Relaxed structures from a DFT study of one Ir atom on free-standing monolayer 1T-HfSe2 with one Se vacancy in the upper face

They can include metastable forms and reference structures, such as a clean host or a free molecule. Learned potentials proposed many of the starting structures, and made any amorphous part.

A slab (Hf16IrSe31, net moment 3 μB), relaxed in r2SCAN+rVV10:
48
Lattice="15.019 0 0 -7.5095 13.0068 0 0 0 17" pbc="T T F"
Ir 11.137 0.013 6.725
Se 11.168 2.516 6.733
Se 1.572 11.749 6.827
Se 7.53 8.467 6.935
Se 5.849 11.913 6.871
Se 3.92 2.268 6.955
Se 3.754 8.625 7.007
Se 0.015 2.087 7.142
Se 7.475 2.197 7.054
Se 1.882 5.401 7.083
Se 5.636 5.41 7.096
Se -1.866 5.459 7.098
Se 9.343 5.459 7.109
Se -0.068 8.646 7.079
Se -3.769 8.658 7.129
Se -1.93 11.929 7.111
Se -5.656 11.963 7.152
Hf 12.82 1.193 8.316
Hf 7.497 10.519 8.321
Hf 2.172 1.247 8.377
Hf 3.753 10.941 8.412
Hf 9.433 1.042 8.477
Hf -0.024 4.35 8.62
Hf 11.244 4.327 8.639
Hf 1.839 7.638 8.569
Hf 5.568 7.562 8.636
Hf 5.756 1.058 8.68
Hf 7.539 4.331 8.705
Hf 3.78 4.415 8.679
Hf 9.447 7.514 8.73
Hf -1.886 7.575 8.693
Hf -3.733 10.827 8.677
Hf 0.009 10.825 8.657
Se 5.663 9.853 10.028
Se 1.882 3.175 10.13
Se 9.399 3.184 10.149
Se 13.118 3.16 10.096
Se 1.94 9.794 10.109
Se 9.251 9.815 10.133
Se 7.597 0 10.187
Se 11.348 0.005 10.181
Se 3.698 0.061 10.152
Se 5.62 3.246 10.21
Se 0.033 6.487 10.204
Se 3.729 6.547 10.211
Se 7.467 6.516 10.219
Se -1.888 9.766 10.239
Se 11.269 6.475 10.275

A slab (Hf16IrSe31, net moment 3 μB), relaxed in r2SCAN+rVV10:
48
Lattice="15.019 0 0 -7.5095 13.0068 0 0 0 17" pbc="T T F"
Se -0.002 2.226 6.879
Se -5.588 11.897 6.879
Se 5.575 11.892 6.883
Se 3.771 2.179 6.98
Se 7.515 2.168 7.013
Se 11.252 2.177 6.988
Se -1.884 5.43 6.995
Se 1.879 5.432 6.992
Se 5.635 5.424 7.01
Se 9.395 5.424 7.018
Se -3.753 8.664 6.994
Se -0.001 8.673 7.018
Se 3.744 8.667 6.996
Se 7.51 8.658 6.986
Se -1.869 11.922 6.992
Se 1.865 11.92 6.998
Hf 1.736 1.004 8.502
Hf 13.275 1.01 8.5
Hf 5.591 1.095 8.534
Hf 9.418 1.089 8.541
Hf 0.008 4.317 8.535
Hf 3.744 4.301 8.533
Hf 11.276 4.303 8.543
Hf 5.652 7.613 8.538
Hf 9.358 7.616 8.542
Hf -3.768 10.852 8.531
Hf 3.782 10.853 8.547
Hf 7.511 10.998 8.502
Hf 7.505 4.334 8.565
Hf -1.887 7.582 8.571
Hf 1.892 7.585 8.578
Hf 0.004 10.855 8.577
Ir 15.015 0.002 10.025
Se 3.711 -0.001 10.084
Se 7.501 0.012 10.107
Se 11.299 0.005 10.09
Se 1.855 3.223 10.083
Se 5.622 3.249 10.118
Se 9.388 3.249 10.121
Se 13.163 3.21 10.091
Se -0.009 6.489 10.109
Se 3.76 6.496 10.105
Se 7.504 6.51 10.12
Se 11.251 6.5 10.111
Se -1.901 9.762 10.108
Se 1.878 9.76 10.113
Se 5.648 9.783 10.089
Se 9.36 9.799 10.09

A slab (Hf16IrSe31, net moment 3 μB), relaxed in r2SCAN+rVV10:
48
Lattice="15.019 0 0 -7.5095 13.0068 0 0 0 17" pbc="T T F"
Se -0.002 2.425 6.799
Se -5.412 11.795 6.798
Se 5.407 11.795 6.798
Se 3.887 2.246 6.89
Se 11.129 2.245 6.891
Se 7.508 8.518 6.891
Se 7.507 2.195 7.06
Se 5.652 5.407 7.059
Se 9.362 5.408 7.06
Se -1.901 5.464 7.06
Se 1.896 5.465 7.06
Se -3.729 8.632 7.06
Se 3.725 8.632 7.06
Se -0.002 8.672 7.08
Se -1.831 11.921 7.06
Se 1.826 11.921 7.06
Ir 15.017 0 7.256
Hf 2.061 1.192 8.322
Hf 12.954 1.192 8.323
Hf 7.507 10.626 8.324
Hf 5.672 1.064 8.597
Hf 9.342 1.064 8.597
Hf -0.001 4.327 8.57
Hf 3.757 4.384 8.596
Hf 11.261 4.384 8.597
Hf 5.591 7.561 8.597
Hf 9.423 7.562 8.597
Hf -3.766 10.845 8.57
Hf 3.762 10.845 8.57
Hf 7.509 4.335 8.697
Hf -1.864 7.598 8.655
Hf 1.859 7.598 8.655
Hf -0.002 10.822 8.655
Se 3.659 0.039 10.069
Se 11.355 0.039 10.069
Se 1.861 3.153 10.069
Se 13.153 3.153 10.069
Se 5.709 9.818 10.069
Se 9.305 9.818 10.069
Se 7.507 0.022 10.202
Se 5.604 3.238 10.165
Se 9.41 3.238 10.165
Se -0.002 6.472 10.187
Se 3.772 6.494 10.202
Se 7.507 6.534 10.165
Se 11.244 6.494 10.202
Se -1.908 9.772 10.187
Se 1.903 9.772 10.187
